Relaxed structures from a DFT study of these cases:
- the reaction In(CH3COO)* + CH3COOH(g) → In(CH3COO)2* + H* (on O) at a top In atom (originally bonded to 5 O) on bare bixbyite In2O3(111)
- a top In atom (originally bonded to 5 O) carrying 1 CH3COO (the surface has 1 H on its O atoms) on bare bixbyite In2O3(111)
- a top In atom (originally bonded to 5 O) carrying 2 CH3COO (the surface has 2 H on its O atoms) on bare bixbyite In2O3(111)

They can include metastable forms and reference structures, such as a clean host or a free molecule. Learned potentials proposed many of the starting structures, and made any amorphous part.

A slab (C4H8In48O76), relaxed in r2SCAN+rVV10 with the first 40 atoms held:
136
Lattice="14.3236 0 0 -7.1618 12.4046 0 0 0 27.5" pbc="T T F"
O -0.072 6.263 6
O 1.769 9.211 6
O -1.705 9.331 6
O 3.417 6.011 6.369
O -3.668 6.436 6.37
O 0.243 12.359 6.369
O 10.505 0.03 6.508
O 8.788 2.981 6.468
O 1.933 3.287 6.508
O 5.347 3.3 6.468
O 7.343 6.12 6.468
O 9.039 9.083 6.508
In -0.003 8.268 6.784
In 6.966 1.944 6.857
In 9.152 5.06 6.857
In 5.36 5.396 6.857
In -1.804 5.543 6.966
In 3.259 8.071 6.965
In -1.463 11.191 6.966
In 10.611 2.016 7.104
In 3.6 2.203 7.105
In 1.517 5.307 7.093
In 7.267 8.181 7.105
In -3.327 8.433 7.094
In 1.802 11.065 7.093
In 0.326 2.225 7.333
In -5.4 11.005 7.333
In 5.066 11.575 7.333
O 1.904 0.682 7.372
O 12.775 1.308 7.37
O 6.798 10.41 7.373
O 5.116 0.781 7.595
O 11.085 4.04 7.595
O 5.277 7.579 7.595
O -0.346 4.232 7.854
O 3.665 9.989 7.854
O -3.326 10.585 7.854
O 1.596 7.308 8.069
O -1.633 7.364 8.07
O 0.03 10.133 8.069
O 8.807 5.164 8.943
O 7.228 2.187 8.962
O 5.444 5.055 8.956
O 10.525 1.805 9.228
O 3.473 2.384 9.242
O 7.484 8.195 9.229
O 1.941 4.863 9.377
O -3.912 8.296 9.367
O 1.971 11.646 9.359
O 0.303 1.989 9.465
O -5.607 11.162 9.472
O 5.28 11.679 9.468
In 10.529 4.002 9.722
In 5.347 1.283 9.777
In 12.581 1.354 9.799
In 5.578 7.114 9.778
In 6.845 10.201 9.79
In 2.036 0.851 9.869
In 7.155 4.149 9.931
In 0.018 4.133 9.968
In -3.597 10.339 9.973
In 3.566 10.331 9.967
In 1.761 6.904 10.137
In -2.036 7.442 10.117
In 0.297 10.471 10.123
In 8.725 1.131 10.197
In 3.809 4.281 10.229
In 8.972 6.981 10.184
O -0.316 6.25 10.491
O 1.863 9.005 10.471
O -1.576 9.538 10.479
O -1.943 3.402 10.551
O 5.173 9.032 10.558
O -3.281 12.385 10.603
O 10.855 5.883 10.704
O 6.846 0.076 10.778
O 3.804 6.449 10.777
O 8.903 3.233 10.947
O 5.541 3.103 10.999
O 7.12 6.065 10.971
O 7.134 10.483 11.84
O 1.564 0.976 11.937
O 12.756 0.98 11.87
H 6.817 2.522 11.939
O 0.294 3.954 12.106
O -3.863 10.071 12.082
O 3.494 10.689 12.075
O 3.275 4.193 12.311
O 9.199 7.469 12.349
O 9.103 0.722 12.361
O 1.518 6.967 12.526
In -0.312 6.024 12.632
O -1.903 7.583 12.578
In 2.092 9.09 12.607
In -1.78 9.669 12.61
O 0.363 10.25 12.601
In -1.582 3.002 12.736
In 10.74 6.099 12.832
In 5.346 9.557 12.829
O 7.021 2.319 12.88
In -3.851 12.244 12.854
In 7.128 0.014 12.967
In 11.085 0.17 12.977
In 9.12 2.904 13.027
In 3.643 6.207 13.001
In 8.622 9.448 12.98
In 7.16 12.308 13.039
In 1.831 2.828 13.076
In 7.354 6.292 13.078
In 5.079 3.241 13.309
O -1.939 4.98 13.439
O 3.803 8.254 13.423
O -1.91 11.58 13.404
O 9.023 4.959 13.48
O 5.567 5.282 13.469
O 3.61 1.799 13.615
O 10.983 2.238 13.631
O 6.921 8.292 13.571
O -5.483 11.329 13.928
O 5.418 11.436 13.914
O -0.047 1.918 14.018
O 1.531 4.019 14.908
O 7.342 0.72 15.014
H -0.072 2.043 14.974
O 3.032 5.689 15.038
O 5.909 2.47 15.296
C 2.238 4.859 15.546
C 6.671 1.565 15.708
C 2.121 4.842 17.047
C 6.834 1.424 17.201
H 1.096 4.63 17.347
H 2.749 4.027 17.416
H 6.192 0.603 17.529
H 7.86 1.157 17.45
H 2.474 5.775 17.477
H 6.529 2.333 17.712

A slab (C4H8In48O76), relaxed in r2SCAN+rVV10 with the first 40 atoms held:
136
Lattice="14.3236 0 0 -7.1618 12.4046 0 0 0 27.5" pbc="T T F"
O -0.072 6.263 6
O 1.769 9.211 6
O -1.705 9.331 6
O 3.417 6.011 6.369
O -3.668 6.436 6.37
O 0.243 12.359 6.369
O 10.505 0.03 6.508
O 8.788 2.981 6.468
O 1.933 3.287 6.508
O 5.347 3.3 6.468
O 7.343 6.12 6.468
O 9.039 9.083 6.508
In -0.003 8.268 6.784
In 6.966 1.944 6.857
In 9.152 5.06 6.857
In 5.36 5.396 6.857
In -1.804 5.543 6.966
In 3.259 8.071 6.965
In -1.463 11.191 6.966
In 10.611 2.016 7.104
In 3.6 2.203 7.105
In 1.517 5.307 7.093
In 7.267 8.181 7.105
In -3.327 8.433 7.094
In 1.802 11.065 7.093
In 0.326 2.225 7.333
In -5.4 11.005 7.333
In 5.066 11.575 7.333
O 1.904 0.682 7.372
O 12.775 1.308 7.37
O 6.798 10.41 7.373
O 5.116 0.781 7.595
O 11.085 4.04 7.595
O 5.277 7.579 7.595
O -0.346 4.232 7.854
O 3.665 9.989 7.854
O -3.326 10.585 7.854
O 1.596 7.308 8.069
O -1.633 7.364 8.07
O 0.03 10.133 8.069
O 7.22 2.198 8.973
O 5.464 5.051 8.962
O 8.802 5.132 8.96
O 10.509 1.809 9.24
O 3.472 2.379 9.239
O 7.495 8.21 9.222
O -3.915 8.292 9.348
O 1.931 4.853 9.378
O 1.977 11.653 9.38
O 0.306 1.986 9.47
O -5.601 11.17 9.479
O 5.28 11.678 9.466
In 5.355 1.322 9.784
In 12.573 1.358 9.793
In 10.485 3.976 9.769
In 5.611 7.109 9.766
In 6.844 10.203 9.791
In 2.039 0.856 9.857
In 0.009 4.131 9.967
In 7.162 4.123 10.031
In -3.587 10.327 9.953
In 3.571 10.332 9.968
In 1.727 6.911 10.106
In -2.045 7.432 10.109
In 0.299 10.458 10.107
In 3.815 4.28 10.203
In 8.975 6.973 10.179
In 8.71 1.149 10.25
O -1.942 3.407 10.536
O -0.31 6.258 10.501
O 1.859 8.998 10.487
O -1.577 9.522 10.478
O 5.178 9.022 10.575
O -3.279 12.385 10.606
O 6.802 0.035 10.695
O 10.869 5.884 10.688
O 3.768 6.476 10.677
O 5.502 3.139 11.032
O 7.138 6.089 10.972
O 8.863 3.195 11.056
O 7.137 10.515 11.836
O 12.795 0.982 11.856
O 1.643 1.032 11.965
O 0.29 3.967 12.118
O -3.856 10.056 12.062
O 3.507 10.692 12.076
O 3.285 4.19 12.324
O 9.216 7.526 12.314
O 9.024 0.653 12.394
In -0.317 6.028 12.639
O 1.531 6.961 12.575
O -1.897 7.573 12.583
In 2.077 9.135 12.617
In -1.773 9.639 12.612
O 0.333 10.252 12.587
In -1.63 3.016 12.719
In 7.01 0.049 12.827
In 10.741 6.096 12.816
In 3.636 6.294 12.801
In 5.344 9.581 12.845
In -3.862 12.144 12.765
In 11.06 0.203 12.954
In 8.608 9.454 12.967
In 7.154 12.337 13.034
In 1.83 2.867 13.069
In 7.395 6.323 13.108
In 5.278 3.418 13.25
O 5.487 5.506 13.244
O 6.844 2.056 13.311
In 8.894 2.866 13.258
O 9.049 5.025 13.37
O 10.931 2.245 13.494
O -1.923 4.99 13.453
O 3.767 8.278 13.463
O -1.933 11.538 13.458
O 3.718 1.7 13.639
O 6.92 8.329 13.596
O -5.481 11.347 13.909
O 5.409 11.468 13.907
O -0.018 1.956 14.029
H 3.871 1.627 14.59
H -0.105 2.023 14.986
O 1.941 3.947 14.951
O 6.976 4.206 15.029
O 4.165 3.764 15.274
O 8.663 2.782 15.418
C 3.022 4.146 15.609
C 7.705 3.529 15.793
H 3.34 5.92 16.721
C 2.896 4.935 16.887
H 1.859 5.049 17.19
C 7.428 3.599 17.276
H 6.397 3.286 17.447
H 7.503 4.637 17.602
H 3.481 4.456 17.671
H 8.113 2.977 17.844

A slab (C4H8In48O76), relaxed in r2SCAN+rVV10 with the first 40 atoms held:
136
Lattice="14.3236 0 0 -7.1618 12.4046 0 0 0 27.5" pbc="T T F"
O -0.072 6.263 6
O 1.769 9.211 6
O -1.705 9.331 6
O 3.417 6.011 6.369
O -3.668 6.436 6.37
O 0.243 12.359 6.369
O 10.505 0.03 6.508
O 8.788 2.981 6.468
O 1.933 3.287 6.508
O 5.347 3.3 6.468
O 7.343 6.12 6.468
O 9.039 9.083 6.508
In -0.003 8.268 6.784
In 6.966 1.944 6.857
In 9.152 5.06 6.857
In 5.36 5.396 6.857
In -1.804 5.543 6.966
In 3.259 8.071 6.965
In -1.463 11.191 6.966
In 10.611 2.016 7.104
In 3.6 2.203 7.105
In 1.517 5.307 7.093
In 7.267 8.181 7.105
In -3.327 8.433 7.094
In 1.802 11.065 7.093
In 0.326 2.225 7.333
In -5.4 11.005 7.333
In 5.066 11.575 7.333
O 1.904 0.682 7.372
O 12.775 1.308 7.37
O 6.798 10.41 7.373
O 5.116 0.781 7.595
O 11.085 4.04 7.595
O 5.277 7.579 7.595
O -0.346 4.232 7.854
O 3.665 9.989 7.854
O -3.326 10.585 7.854
O 1.596 7.308 8.069
O -1.633 7.364 8.07
O 0.03 10.133 8.069
O 7.22 2.198 8.973
O 5.464 5.051 8.962
O 8.803 5.132 8.96
O 10.509 1.809 9.24
O 3.472 2.379 9.239
O 7.495 8.21 9.222
O -3.915 8.292 9.348
O 1.931 4.853 9.378
O 1.977 11.653 9.38
O 0.306 1.986 9.47
O -5.601 11.17 9.479
O 5.28 11.677 9.466
In 5.354 1.322 9.783
In 12.573 1.358 9.793
In 10.485 3.976 9.769
In 5.612 7.109 9.766
In 6.844 10.203 9.792
In 2.038 0.856 9.858
In 0.009 4.131 9.967
In 7.162 4.123 10.03
In -3.587 10.327 9.953
In 3.571 10.331 9.968
In 1.727 6.912 10.105
In -2.045 7.432 10.109
In 0.299 10.459 10.108
In 3.814 4.28 10.203
In 8.975 6.973 10.18
In 8.71 1.149 10.251
O -1.942 3.407 10.536
O -0.309 6.258 10.501
O 1.859 8.998 10.487
O -1.577 9.523 10.477
O 5.178 9.022 10.575
O -3.279 12.385 10.605
O 6.802 0.036 10.695
O 10.87 5.884 10.688
O 3.768 6.476 10.676
O 5.501 3.138 11.031
O 7.139 6.089 10.973
O 8.863 3.195 11.056
O 7.137 10.515 11.836
O 12.795 0.982 11.856
O 1.643 1.032 11.965
O 0.29 3.967 12.119
O -3.855 10.056 12.062
O 3.507 10.692 12.075
O 3.284 4.19 12.323
O 9.217 7.527 12.314
O 9.024 0.654 12.394
In -0.317 6.028 12.639
O 1.531 6.962 12.577
O -1.895 7.573 12.583
In 2.077 9.135 12.617
In -1.773 9.64 12.612
O 0.333 10.253 12.587
In -1.63 3.017 12.72
In 7.01 0.051 12.827
In 10.743 6.097 12.815
In 3.635 6.295 12.8
In 5.345 9.58 12.845
In -3.863 12.143 12.764
In 11.06 0.203 12.954
In 8.608 9.453 12.968
In 7.154 12.337 13.034
In 1.83 2.867 13.071
In 7.395 6.321 13.11
In 5.276 3.416 13.244
O 5.486 5.505 13.241
O 6.845 2.058 13.315
In 8.894 2.867 13.259
O 9.052 5.025 13.366
O 10.931 2.245 13.494
O -1.922 4.99 13.453
O 3.767 8.278 13.463
O -1.932 11.538 13.458
O 3.719 1.699 13.636
O 6.92 8.327 13.595
O -5.482 11.346 13.909
O 5.408 11.467 13.907
O -0.017 1.956 14.03
H 3.876 1.626 14.587
H -0.102 2.023 14.987
O 1.953 3.937 14.957
O 6.988 4.225 15.026
O 4.179 3.759 15.274
O 8.663 2.788 15.42
C 3.035 4.137 15.613
C 7.708 3.542 15.792
H 3.135 5.976 16.65
C 2.906 4.932 16.886
C 7.423 3.61 17.273
H 1.898 4.88 17.289
H 6.399 3.272 17.439
H 3.644 4.599 17.612
H 7.471 4.65 17.599
H 8.118 3.003 17.846
